Relaxed structures from a DFT study of these cases:
- bis(ethylcyclopentadienyl)ruthenium adsorbed on a full inhibitor layer of 3-hexyne (bound by hexyne → C6H9* + ½ H2; 3.4 per nm²) on bare Co(0001)
- the reaction Ru(EtCp)2 → C14H17Ru* + H* (by C-H scission; Ru(EtCp)2 = bis(ethylcyclopentadienyl)ruthenium) at a full inhibitor layer of 3-hexyne (bound by hexyne → C6H9* + ½ H2; 3.4 per nm²) on bare Co(0001)
- the reaction Ru(EtCp)2 → Ru(EtCp)* + EtCp* (Ru(EtCp)2 = bis(ethylcyclopentadienyl)ruthenium) at a full inhibitor layer of 3-hexyne (bound by hexyne → C6H9* + ½ H2; 3.4 per nm²) on bare Co(0001)
- bis(ethylcyclopentadienyl)ruthenium adsorbed on a full inhibitor layer of 3-hexyne (bound by hexyne → C6H9* + ½ H2; 3.4 per nm²), less one molecule per cell, on bare Co(0001)
- the reaction Ru(EtCp)2 → C14H17Ru* + H* (by C-H scission; Ru(EtCp)2 = bis(ethylcyclopentadienyl)ruthenium) at a full inhibitor layer of 3-hexyne (bound by hexyne → C6H9* + ½ H2; 3.4 per nm²), less one molecule per cell, on bare Co(0001)
- the reaction Ru(EtCp)2 → Ru(EtCp)* + EtCp* (Ru(EtCp)2 = bis(ethylcyclopentadienyl)ruthenium) at a full inhibitor layer of 3-hexyne (bound by hexyne → C6H9* + ½ H2; 3.4 per nm²), less one molecule per cell, on bare Co(0001)

They can include metastable forms and reference structures, such as a clean host or a free molecule. Learned potentials proposed many of the starting structures, and made any amorphous part.

A slab (C38Co112H54Ru, net moment 198.2 μB), relaxed in r2SCAN+rVV10 with the first 56 atoms held:
205
Lattice="13.0347 0 0 -6.5174 11.2884 0 0 0 30" pbc="T T F"
Co 3.724 0.537 6
Co 10.242 0.537 6
Co -0.466 1.344 6
Co 6.052 1.344 6
Co 1.862 2.15 6
Co 8.38 2.15 6
Co 4.19 2.957 6
Co 10.707 2.957 6
Co 0 3.763 6
Co 6.517 3.763 6
Co 2.328 4.569 6
Co 8.845 4.569 6
Co -1.862 5.375 6
Co 4.655 5.375 6
Co 0.465 6.182 6
Co 6.983 6.182 6
Co -3.724 6.988 6
Co 2.793 6.988 6
Co -1.397 7.794 6
Co 5.121 7.794 6
Co 0.931 8.601 6
Co 7.448 8.601 6
Co -3.259 9.407 6
Co 3.259 9.407 6
Co -0.931 10.213 6
Co 5.586 10.213 6
Co -5.121 11.02 6
Co 1.397 11.02 6
Co 5.121 0.269 8.001
Co 11.638 0.269 8.001
Co 0.931 1.075 8.001
Co 7.448 1.075 8.001
Co 3.259 1.881 8.001
Co 9.776 1.881 8.001
Co -0.931 2.688 8.001
Co 5.586 2.688 8.001
Co 1.397 3.494 8.001
Co 7.914 3.494 8.001
Co 3.724 4.3 8.001
Co 10.242 4.3 8.001
Co -0.465 5.107 8.001
Co 6.052 5.107 8.001
Co 1.862 5.913 8.001
Co 8.38 5.913 8.001
Co -2.328 6.719 8.001
Co 4.19 6.719 8.001
Co 0 7.526 8.001
Co 6.517 7.526 8.001
Co -4.19 8.332 8.001
Co 2.328 8.332 8.001
Co -1.862 9.138 8.001
Co 4.655 9.138 8.001
Co 0.466 9.945 8.001
Co 6.983 9.945 8.001
Co -3.724 10.751 8.001
Co 2.793 10.751 8.001
Co -0.446 1.344 10.039
Co 10.691 2.937 10.047
Co -0.006 3.793 10.043
Co -1.846 5.38 10.04
Co -3.727 6.99 10.026
Co -1.389 7.813 10.02
Co -3.261 9.416 10.019
Co -5.108 11.027 10.049
Co 3.752 0.545 10.086
Co 10.244 0.543 10.087
Co 6.043 1.328 10.1
Co 8.386 2.142 10.102
Co 1.878 2.152 10.051
Co 4.198 2.972 10.068
Co 6.526 3.748 10.078
Co 2.326 4.575 10.076
Co 8.838 4.571 10.053
Co 4.654 5.355 10.056
Co 0.467 6.19 10.086
Co 6.972 6.181 10.081
Co 2.784 6.995 10.063
Co 5.132 7.797 10.065
Co 0.939 8.617 10.052
Co 7.439 8.582 10.052
Co 3.261 9.407 10.09
Co -0.939 10.239 10.07
Co 5.581 10.207 10.055
Co 1.415 11.038 10.058
Co -0.934 2.686 11.913
Co 10.27 4.295 11.919
Co -2.335 6.733 11.908
Co 4.2 6.729 11.923
Co 7.006 9.936 11.929
Co 0.465 9.968 11.936
Co 11.728 0.263 12
Co 0.959 1.058 12.023
Co 7.441 1.097 12.042
Co 3.295 1.851 12.013
Co 5.585 2.659 12.012
Co 1.323 3.472 11.984
Co 5.999 5.061 12.036
Co 8.451 5.941 12.011
Co -0.072 7.628 12.007
Co -4.181 8.341 11.957
Co -1.866 9.156 11.972
Co -3.703 10.767 11.982
Co 9.789 1.911 12.1
Co 7.917 3.558 12.054
Co 3.675 4.33 12.078
Co -0.493 5.112 12.074
Co 1.885 5.927 12.079
Co 6.505 7.551 12.078
Co 2.282 8.289 12.065
Co 4.632 9.18 12.071
Co 2.743 10.715 12.064
Co 5.184 0.244 12.235
H -3.259 9.411 12.956
C 10.271 0.517 13.425
C 2.696 3.287 13.446
C 6.983 6.165 13.429
C 1.917 2.149 13.497
C 7.523 4.897 13.51
C 0.325 6.301 13.45
C 1.268 7.304 13.532
C 4.259 10.517 13.531
C 5.993 0.96 13.96
C 10.073 1.717 14.148
C 3.134 4.49 14.072
C -0.525 5.374 14.107
C 6.563 7.328 14.116
H -0.953 2.532 14.288
H 2.287 5.137 14.296
H -2.241 6.681 14.28
H 5.556 7.277 14.522
H 1.407 11.233 14.538
H 9.096 1.839 14.603
H 4.2 2.167 14.553
H -0.024 4.536 14.59
H -4.484 7.92 14.629
H 0.593 0.915 14.662
H 8.87 3.827 14.742
H 5.192 4.278 14.748
H 2.756 8.225 14.748
H -1.319 8.482 14.742
H 7.391 9.241 14.709
C 7.11 0.592 14.833
C 1.539 1.449 14.793
C 5.158 1.771 14.829
C 7.86 4.229 14.827
H -2.556 5.027 14.763
C -1.8 5.811 14.781
C 1.715 7.911 14.849
H 2.301 0.679 14.949
C 11.218 2.313 14.925
H 7.218 3.355 14.94
C 7.524 8.174 14.902
H 4.736 8.892 14.852
H -3.598 9.895 14.877
C 4.656 9.977 14.898
H 1.139 8.835 14.987
C 4.248 4.714 15.058
H 5.674 10.334 15.092
H 4.397 5.789 15.183
H 10.929 3.238 15.424
C -1.664 9.044 15.597
H 11.573 1.624 15.703
C -2.875 9.801 15.667
H -1.632 6.093 15.831
Ru -1.18 11.142 15.815
H 0.818 3.198 15.885
H 2.727 10.081 15.897
C 1.483 2.345 16.026
H 3.991 4.31 16.048
H 8.471 5.939 16.017
H 2.184 6.131 16.027
H 7.411 8.017 15.982
C 6.991 1.226 16.122
C 5.763 1.949 16.105
C 7.777 5.1 16.073
C 1.571 7.03 16.088
C 3.765 10.365 16.068
H 10.301 0.148 16.248
H 6.772 5.5 16.224
H 0.537 6.718 16.241
H 2.475 2.73 16.272
C -0.972 9.225 16.832
H 1.12 1.779 16.888
H 8.885 1.768 16.907
H 5.364 2.536 16.919
C -2.925 10.447 16.933
H 8.042 4.506 16.95
H 1.895 7.583 16.973
H 4.107 9.864 16.977
H -0.025 8.789 17.109
C 7.983 1.241 17.247
H -3.712 11.098 17.288
H 8.302 0.221 17.471
C -1.741 10.103 17.66
H 7.248 2.967 18.347
C 7.469 1.912 18.515
H 6.556 1.435 18.87
C -1.445 10.444 19.083
H -0.363 10.496 19.229
H 4.672 0.147 19.314
H 8.215 1.851 19.309
H -1.645 8.416 19.834
H -3.129 9.362 19.925
C -2.045 9.411 20.04
H -1.822 9.661 21.078

A slab (C24Co112H36, net moment 197.8 μB), relaxed in r2SCAN+rVV10 with the first 56 atoms held:
172
Lattice="13.0347 0 0 -6.5174 11.2884 0 0 0 25" pbc="T T F"
Co 3.724 0.537 6
Co 10.242 0.537 6
Co -0.466 1.344 6
Co 6.052 1.344 6
Co 1.862 2.15 6
Co 8.38 2.15 6
Co 4.19 2.957 6
Co 10.707 2.957 6
Co 0 3.763 6
Co 6.517 3.763 6
Co 2.328 4.569 6
Co 8.845 4.569 6
Co -1.862 5.375 6
Co 4.655 5.375 6
Co 0.465 6.182 6
Co 6.983 6.182 6
Co -3.724 6.988 6
Co 2.793 6.988 6
Co -1.397 7.794 6
Co 5.121 7.794 6
Co 0.931 8.601 6
Co 7.448 8.601 6
Co -3.259 9.407 6
Co 3.259 9.407 6
Co -0.931 10.213 6
Co 5.586 10.213 6
Co -5.121 11.02 6
Co 1.397 11.02 6
Co 5.121 0.269 8.001
Co 11.638 0.269 8.001
Co 0.931 1.075 8.001
Co 7.448 1.075 8.001
Co 3.259 1.881 8.001
Co 9.776 1.881 8.001
Co -0.931 2.688 8.001
Co 5.586 2.688 8.001
Co 1.397 3.494 8.001
Co 7.914 3.494 8.001
Co 3.724 4.3 8.001
Co 10.242 4.3 8.001
Co -0.465 5.107 8.001
Co 6.052 5.107 8.001
Co 1.862 5.913 8.001
Co 8.38 5.913 8.001
Co -2.328 6.719 8.001
Co 4.19 6.719 8.001
Co 0 7.526 8.001
Co 6.517 7.526 8.001
Co -4.19 8.332 8.001
Co 2.328 8.332 8.001
Co -1.862 9.138 8.001
Co 4.655 9.138 8.001
Co 0.466 9.945 8.001
Co 6.983 9.945 8.001
Co -3.724 10.751 8.001
Co 2.793 10.751 8.001
Co 3.728 0.55 10.046
Co -0.451 1.343 10.048
Co 6.058 1.353 10.036
Co -1.84 5.379 10.046
Co -3.726 6.987 10.026
Co -1.386 7.81 10.026
Co -3.261 9.416 10.032
Co -0.929 10.223 10.036
Co -5.118 11.029 10.049
Co 1.413 11.025 10.042
Co 10.238 0.544 10.095
Co 1.869 2.158 10.071
Co 8.401 2.165 10.076
Co 10.699 2.941 10.055
Co 4.184 2.97 10.075
Co 0.004 3.792 10.059
Co 6.529 3.773 10.074
Co 2.338 4.577 10.085
Co 8.842 4.576 10.063
Co 4.656 5.352 10.072
Co 0.469 6.19 10.09
Co 6.975 6.188 10.104
Co 2.791 7 10.062
Co 5.136 7.799 10.079
Co 0.944 8.611 10.07
Co 7.435 8.586 10.057
Co 3.264 9.408 10.102
Co 5.574 10.21 10.066
Co 7.45 1.099 11.946
Co -0.929 2.688 11.925
Co 5.607 2.651 11.949
Co 10.274 4.302 11.927
Co 4.201 6.723 11.934
Co -2.335 6.754 11.916
Co -4.174 8.349 11.935
Co 7.012 9.938 11.938
Co 5.137 0.261 11.964
Co 11.713 0.265 12.018
Co 0.95 1.069 12.031
Co 3.318 1.822 12.034
Co 1.344 3.491 12.025
Co 1.879 5.906 12.038
Co 8.464 5.935 12.031
Co -0.054 7.617 12.022
Co -1.871 9.16 11.95
Co 0.45 9.985 11.959
Co -3.712 10.741 11.954
Co 9.772 1.916 12.101
Co 7.901 3.556 12.07
Co 3.727 4.281 12.104
Co -0.506 5.122 12.088
Co 6.013 5.076 12.077
Co 6.507 7.555 12.111
Co 2.281 8.281 12.081
Co 4.628 9.188 12.088
Co 2.715 10.712 12.077
C 10.229 0.516 13.422
C 1.931 2.101 13.506
C 2.696 3.248 13.48
C 0.435 6.207 13.459
C 7.047 6.188 13.473
C 1.301 7.275 13.538
C 4.224 10.52 13.549
C 7.536 4.898 13.553
C 9.955 1.7 14.147
C -0.502 5.387 14.133
C 6.649 7.37 14.15
C 3.507 4.171 14.174
H -1.037 2.355 14.332
H 3.019 5.095 14.475
H -1.847 7.027 14.514
H -4.387 8.098 14.501
H 0.623 0.801 14.619
H 8.971 1.757 14.607
H -0.116 4.466 14.56
H 5.659 7.319 14.603
H 5.089 2.808 14.7
H -2.596 5.447 14.715
H 7.402 9.325 14.718
C 1.539 1.379 14.788
H 8.929 3.869 14.764
H 2.667 8.359 14.763
C 11.067 2.369 14.91
C 7.915 4.247 14.877
C -1.669 6.005 14.866
C 1.674 7.921 14.86
C 7.629 8.266 14.868
H 4.599 8.919 14.933
H 2.323 0.634 14.971
H 7.294 3.359 15.025
H 0.99 8.767 14.996
C 4.53 10.007 14.951
C 4.632 3.733 15.065
H 5.401 4.501 15.117
H 10.842 3.408 15.151
H 5.537 10.356 15.211
H 2.514 10.335 15.705
H 0.637 3.06 15.837
H 11.272 1.853 15.858
H -1.482 6.044 15.947
H 7.619 8.075 15.949
C 1.373 2.273 16.012
H 8.557 5.975 16.016
H 2.32 6.182 16.007
C 3.546 10.443 16.037
H 4.276 3.554 16.088
C 7.859 5.142 16.109
C 1.631 7.023 16.092
H 10.206 0.196 16.319
H 2.312 2.753 16.283
H 6.865 5.56 16.275
H 0.634 6.618 16.259
H 1.034 1.682 16.866
H 3.684 9.834 16.934
H 8.138 4.567 16.994
H 1.914 7.599 16.976
